Relaxed point defects in La3Rh2B2N3 (I4/mmm)

Each is one defect in a periodic cell, named by the atoms that it adds and removes. Nearby atoms may have rearranged, and its site needn't be the most stable one. Unless it was free, the lattice is the bulk crystal's, which may come from another functional.

One N vacancy (B18La27N26Rh18, net moment 0.9 μB), relaxed in r2SCAN:
89
Lattice="11.5413 0 0 -5.7706 -5.7706 10.1225 0 -23.0825 20.2449" pbc="T T T"
La 0 0 0
La 3.859 0 0
La 7.682 0 0
La 1.917 -1.917 2.603
La 5.771 -1.926 2.57
La 9.624 -1.917 2.603
B 0 -3.859 3.968
B 3.84 -3.84 3.968
B 7.702 -3.84 3.968
Rh 0 -5.771 5.061
Rh -1.921 -3.849 5.061
Rh 1.921 -3.849 5.061
Rh 5.771 -3.844 5.057
B 1.912 -5.771 6.155
B 5.771 -5.771 6.153
B 9.629 -5.771 6.155
La 3.853 -7.688 7.519
La 7.688 -7.688 7.519
La 0 -7.696 7.552
N -1.924 -5.771 7.615
N 1.924 -5.771 7.615
N 5.771 -5.771 7.619
N 3.846 -11.541 10.122
N 7.696 -11.541 10.122
La 5.771 -9.63 10.122
La -2.041 -9.5 10.122
La 2.041 -9.5 10.122
N -3.796 -7.745 10.122
N 0 -7.696 10.122
N 3.796 -7.745 10.122
N 1.925 -13.466 12.625
N 5.771 -13.466 12.63
N 9.617 -13.466 12.625
N -1.925 -9.617 12.625
N 1.925 -9.617 12.625
N 5.771 -9.617 12.63
La 3.845 -11.541 12.693
La 7.696 -11.541 12.693
La 0 -11.541 12.843
B -1.931 -13.472 14.091
B 1.931 -13.472 14.091
B 5.771 -13.453 14.09
Rh 0 -17.312 15.184
Rh 3.844 -17.312 15.188
Rh 7.697 -17.312 15.188
Rh -1.921 -15.39 15.184
Rh 1.921 -15.39 15.184
Rh 5.771 -15.385 15.188
Rh -3.849 -13.463 15.184
Rh 0 -13.468 15.18
Rh 3.849 -13.463 15.184
Rh -1.927 -11.541 15.18
Rh 1.927 -11.541 15.18
B 0 -15.4 16.277
B 3.84 -15.381 16.277
B 7.702 -15.381 16.277
La 5.771 -17.312 17.524
N 0 -19.236 17.738
N 3.846 -19.237 17.742
N 7.695 -19.237 17.742
La -1.926 -17.312 17.674
La 1.926 -17.312 17.674
N -3.846 -15.387 17.742
N 0 -15.388 17.738
N 3.846 -15.387 17.742
N 5.771 -21.158 20.245
N -1.974 -21.108 20.245
N 1.974 -21.108 20.245
La -3.729 -19.353 20.245
La 3.729 -19.353 20.245
La 0 -19.224 20.245
N 0 -23.083 22.749
N 3.846 -23.083 22.752
N 7.695 -23.083 22.752
La -1.917 -21.165 22.848
La 1.917 -21.165 22.848
La 5.771 -21.157 22.815
B -3.859 -23.083 24.213
B 0 -23.083 24.215
B 3.859 -23.083 24.213
Rh -3.849 -25.004 25.306
Rh 0 -25.009 25.31
Rh 3.849 -25.004 25.306
B -1.931 -25.014 26.399
B 1.931 -25.014 26.399
B 5.771 -24.995 26.4
La -3.853 -26.936 27.764
La 0 -26.928 27.797
La 3.853 -26.936 27.764
